Crystal record: Hf2FeMg (P4/mmm)

Hf2FeMg was built from Sc2FeIn (P4/mmm; itself a constructed crystal) by replacing Sc by Hf, then replacing In by Mg.

How was it computed?
Structure relaxed by PBEsol in the program VASP. Relaxed separately: the machine-learned potential PET-OMat-S and LDA (GPAW).

Computing times, on virtual CPUs of a shared Intel Xeon server
Method | k-points | One run
PBEsol (VASP) | 13×13×5 | not given
LDA (GPAW) | 13×13×5 | 1.7 min on 2 CPUs
PET-OMat-S | n/a | under 1 s on 1 CPU
PBEsol+DMFT (w2dynamics) | 18×18×6 | not given
One run is the wall time to compute the 4-atom cell from scratch, at fixed geometry with those k-points, plus any analysis of its bands, orbitals and charges, which differs between methods. DMFT's k-points and times are for primitive cells, which can have fewer atoms, and one run covers its bands and all the iterations of its loop.

PBEsol: This metal's shear constants change too much with the k-mesh or smearing to give. The properties listed below are for a state with no moment on Fe. The Fermi velocity is from interpolated bands, which at times puts it 10 to 20% too low. The density of states is a broadened average over interpolated bands, and can be 20% or more from the value at the Fermi level itself.

What does the calculation predict?
Property | PBEsol | PET-OMat-S | LDA
Formation energy (eV/atom) | −0.053 | −0.035 | −0.083
Volume per atom (Å³) | 18.54 | 19.25 | 18.01
Bulk modulus (GPa) | 93 | n/a | n/a
Density of states at E_F (states/eV per atom) | 1.09 | n/a | 1.08
Highest phonon at Γ (cm⁻¹) | 216 | 207 | n/a
Mean Fermi velocity (10⁵ m/s) | 2.7 | n/a | 2.7

It has no band gap in PBEsol, and the states at the Fermi level are mainly Hf d and Fe d. With 17×17×7 k-points in place of 13×13×5, PBEsol gives a mean Fermi velocity of 3.0 × 10⁵ m/s. rSCAN in the program VASP has no result, as it relaxes the parent to another structure. mBEEF in the program VASP has no result, as it relaxes the parent to another structure. Dynamical mean-field theory (PBEsol+DMFT in w2dynamics; U = 6.6 eV and J = 0.82 eV on Fe d) describes the paramagnet at 600 K. Such results depend on U and J. The paramagnet is a Fermi liquid. It has a mass enhancement of 1.2 and no large unscreened d moment.

What is known of its stability?
At 0 K, PBEsol finds no imaginary vibration at the zone centre, though PET-OMat-S finds almost no stiffness against one strain.

Where are the atoms?
Tetragonal, P4/mmm (No. 123), with a = 2.976 Å, c = 8.373 Å
Hf 2g (0, 0, 0.191)
Fe 1c (1/2, 1/2, 0)
Mg 1d (1/2, 1/2, 1/2)